Relaxed structures: I4/mmm Bi2O2Se(103) on Fm-3m GeTe(110)

3 cells of Bi2O2Se(103) on 4 of GeTe(110), with [33-1] along [1-1-1]; the film is strained by +2.0% and −0.4% in the plane and −0.4% along its normal. The learned potential PET-MAD placed the film on the substrate, for up to three pairs of terminations. DFT then relaxed up to 6 Å on each side of the interface, with the rest of the substrate held and the rest of the film rigid, and the same atoms of each slab alone.

The strained slab of I4/mmm Bi2O2Se(103) alone (48 Bi, 48 O and 24 Se atoms), relaxed in r2SCAN+rVV10:
120
Lattice="8.4071 5.9447 0 -8.4071 5.9447 0 0 0 34.56" pbc="T T F"
O -2.386 2.971 6.85
O 6.021 4.954 6.851
O -2.386 6.934 6.85
Bi 3.839 4.951 7.415
Bi -4.568 6.933 7.415
Bi 3.839 8.914 7.416
Se 1.372 3.094 7.694
Bi -1.491 4.671 7.704
Se -7.035 5.075 7.694
Bi 6.917 6.653 7.703
Se 1.371 7.057 7.694
Bi -1.491 8.634 7.703
O -3.67 4.992 8.214
O 4.737 6.973 8.214
O -3.671 8.955 8.215
O 3.53 5.032 9.6
O -4.877 7.014 9.601
O 3.529 8.995 9.602
Bi 1.251 1.046 10.023
Bi 1.251 5.01 10.023
Bi 1.25 8.973 10.023
Se -1.409 3.254 10.213
Se 6.998 5.235 10.212
Se -1.41 7.217 10.213
Bi -4.062 4.991 10.52
Bi 4.345 6.972 10.52
Bi -4.063 8.954 10.52
O 2.174 3.081 11.012
O -6.233 5.062 11.012
O 2.174 7.044 11.012
O 0.825 1.109 12.395
O 0.825 5.072 12.395
O 0.825 9.035 12.395
Bi -1.431 1.096 12.924
Bi -1.431 5.059 12.924
Bi -1.431 9.022 12.924
Se -4.054 3.102 13.084
Se 4.353 5.083 13.084
Se -4.054 7.065 13.084
Bi 1.721 3.094 13.244
Bi -6.686 5.075 13.244
Bi 1.721 7.057 13.244
O -0.533 3.09 13.774
O -0.533 7.053 13.774
O -0.533 11.016 13.774
O -1.844 5.072 15.194
O 6.564 7.054 15.194
O -1.843 9.035 15.194
Bi 4.308 3.078 15.723
Bi -4.099 5.059 15.723
Bi 4.308 7.041 15.723
Se 1.684 5.083 15.884
Se -6.723 7.065 15.884
Se 1.684 9.046 15.884
Bi -0.948 3.094 16.043
Bi -0.948 7.057 16.043
Bi -0.948 11.02 16.043
O -3.201 3.09 16.573
O 5.206 5.071 16.573
O -3.201 7.053 16.573
O 3.895 3.091 17.994
O -4.512 5.072 17.994
O 3.895 7.054 17.994
Bi 1.639 3.078 18.523
Bi -6.768 5.059 18.523
Bi 1.639 7.041 18.523
Se -0.984 1.12 18.683
Se -0.984 5.083 18.683
Se -0.984 9.046 18.683
Bi -3.616 3.094 18.843
Bi 4.791 5.075 18.843
Bi -3.616 7.057 18.843
O 2.537 5.071 19.372
O -5.87 7.053 19.372
O 2.537 9.034 19.372
O 1.227 3.091 20.793
O 1.227 7.054 20.793
O 1.227 11.017 20.793
Bi -1.03 3.078 21.322
Bi -1.03 7.041 21.322
Bi -1.03 11.004 21.322
Se -3.653 5.083 21.483
Se 4.755 7.065 21.483
Se -3.653 9.046 21.483
Bi 2.122 5.075 21.642
Bi -6.285 7.057 21.642
Bi 2.122 9.039 21.642
O -0.131 1.108 22.172
O -0.131 5.071 22.172
O -0.131 9.034 22.172
O -1.484 3.081 23.555
O 6.923 5.062 23.555
O -1.484 7.044 23.555
Bi -3.667 3.02 24.034
Bi 4.74 5.002 24.034
Bi -3.667 6.983 24.034
Se 2.11 3.222 24.331
Se -6.297 5.204 24.331
Se 2.11 7.185 24.331
Bi -0.564 1.056 24.546
Bi -0.564 5.019 24.546
Bi -0.564 8.982 24.546
O -2.837 5.033 24.951
O 5.57 7.015 24.951
O -2.837 8.996 24.951
O -4.041 3.011 26.353
O 4.367 4.993 26.353
O -4.041 6.974 26.353
Bi 2.166 4.697 26.836
Bi -6.241 6.679 26.836
Bi 2.166 8.66 26.836
Se -0.651 3.093 26.869
Se -0.651 7.057 26.869
Se -0.651 11.02 26.869
Bi -3.167 4.96 27.147
Bi 5.24 6.942 27.147
Bi -3.168 8.924 27.147
O 3.065 2.979 27.687
O -5.342 4.961 27.687
O 3.065 6.942 27.687
